Relaxed crystal structures

Sr2CrSbO6 (I4/m), relaxed in r2SCAN+U:
{"group": "I4/m", "cell": {"a": 5.545, "c": 7.963}, "sites": [["Sr", "4d", 0, 0.5, 0.25], ["Cr", "2a", 0, 0, 0], ["Sb", "2b", 0, 0, 0.5], ["O", "4e", 0, 0, 0.2514], ["O", "8h", 0.2138, 0.2889, 0]]}
